Relaxed structures: In0.3125Ga0.6875As0.375Sb0.625/In0.1875Al0.75Ga0.0625As0.25Sb0.75 on InAs(001)

Each layer is strained to the substrate's lattice, and an alloy is one quasirandom cell.

Bulk In0.1875Al0.75Ga0.0625As0.25Sb0.75, strained in its (001) plane (12 Al, 4 As, 1 Ga, 3 In and 12 Sb atoms), relaxed in r2SCAN+rVV10:
32
Lattice="8.6069 0 0 0 8.6069 0 0 0 12.2373" pbc="T T T"
Al 0.02 4.306 0.741
Al 4.28 4.291 0.767
Al 0.006 0.007 0.946
In 4.306 0.018 0.945
Sb 2.123 4.284 2.32
Sb 6.484 4.283 2.307
As 2.031 0.023 2.378
As 6.585 0.023 2.379
Al 2.099 6.557 3.723
Al 6.522 6.567 3.745
Al 6.61 2.04 3.832
Al 2.015 2.053 3.814
Sb 4.3 2.089 5.163
Sb 4.296 6.519 5.169
As 0.025 2.092 5.341
Sb 0.025 6.481 5.367
Al 0.014 4.175 6.74
In 4.302 4.298 6.823
Al 0.096 0.096 6.88
In 4.2 0.007 6.978
Sb 6.557 0.013 8.45
Sb 2.041 4.284 8.44
Sb 6.575 4.285 8.427
As 2.023 0.029 8.463
Ga 2.093 2.06 9.91
Al 2.083 6.573 9.874
Al 6.487 2.145 9.985
Al 6.509 6.458 9.966
Sb 4.267 2.181 11.419
Sb 4.274 6.428 11.419
Sb 0.014 2.097 11.541
Sb 0.02 6.519 11.545

A superlattice of the two layers (19 Al, 18 As, 19 Ga, 10 In and 30 Sb atoms), relaxed in r2SCAN:
96
Lattice="8.6069 0 0 0 8.6069 0 0 0 36.5262" pbc="T T T"
Ga 0.081 0.114 0.712
Ga 0.076 4.179 0.727
Ga 4.201 4.243 0.698
Ga 4.206 0.059 0.761
As 2.141 0.122 2.144
As 2.167 4.168 2.146
Sb 6.448 0.047 2.192
Sb 6.412 4.255 2.203
Ga 2.177 2.128 3.647
In 2.21 6.46 3.565
Ga 6.364 6.472 3.66
Ga 6.431 2.134 3.798
As 0.024 2.15 5.042
As 4.284 2.061 5.132
As 4.38 6.547 5.129
Sb 8.508 6.441 5.15
In 4.338 4.311 6.602
Ga 4.335 8.601 6.594
In 8.579 0.123 6.728
In 8.569 4.163 6.743
Sb 2.281 8.551 8.261
Sb 6.327 0.044 8.398
Sb 2.192 4.367 8.363
Sb 6.405 4.258 8.506
Ga 2.178 6.486 9.896
In 2.276 2.128 9.99
Ga 6.433 6.48 9.966
Ga 6.309 2.125 10.073
Sb 8.538 2.122 11.537
Sb 0.043 6.483 11.484
Sb 4.268 6.457 11.523
As 4.358 2.148 11.591
Ga 4.244 0.107 12.996
Ga 4.247 4.194 13.004
Ga 0.078 4.299 13.038
Ga 0.08 0.001 13.098
As 2.198 0.114 14.433
As 2.174 4.184 14.416
Sb 6.424 0 14.537
Sb 6.453 4.299 14.53
Ga 2.156 2.148 15.917
In 2.257 6.451 15.855
Ga 6.479 2.144 16.077
Ga 6.341 6.457 16.055
As 4.288 2.219 17.348
As 0.045 2.109 17.396
As 4.35 6.392 17.503
Sb 8.562 6.486 17.471
Al 0.014 4.171 18.784
Al 4.319 4.25 18.797
Al 0.023 0.121 18.945
In 4.309 0.065 18.947
Sb 2.141 4.263 20.346
As 2.037 0.055 20.407
As 6.599 0.066 20.401
Sb 6.496 4.245 20.376
Al 2.1 6.56 21.743
Al 6.54 6.58 21.764
Al 6.608 2.034 21.929
Al 2.034 2.06 21.889
Sb 4.305 6.526 23.212
Sb 4.303 2.089 23.277
As 0.039 2.093 23.432
Sb 0.034 6.488 23.42
Al 0.02 4.186 24.834
In 4.306 4.321 24.919
Al 0.104 0.09 24.975
In 4.203 8.597 25.078
Sb 6.582 4.291 26.542
As 2.024 0.024 26.584
Sb 6.566 0.01 26.565
Sb 2.042 4.293 26.558
Al 2.076 6.576 28.017
Ga 2.084 2.06 28.053
Al 6.494 2.145 28.115
Al 6.518 6.46 28.102
Sb 4.272 2.178 29.565
Sb 4.278 6.434 29.561
Sb 0.005 2.094 29.72
Sb 0.016 6.525 29.713
Al 0.017 4.316 31.167
Al 4.279 4.296 31.152
In 4.312 0.015 31.351
Al 8.599 8.604 31.392
Sb 2.139 4.295 32.738
Sb 6.462 4.298 32.726
As 2.042 0.016 32.815
As 6.563 0.007 32.856
Al 2.021 2.062 34.242
Al 6.472 6.539 34.246
Al 2.128 6.553 34.184
Al 6.586 2.071 34.272
As 0.021 2.137 35.745
Sb 4.283 2.115 35.66
Sb 0.034 6.455 35.806
Sb 4.262 6.489 35.767
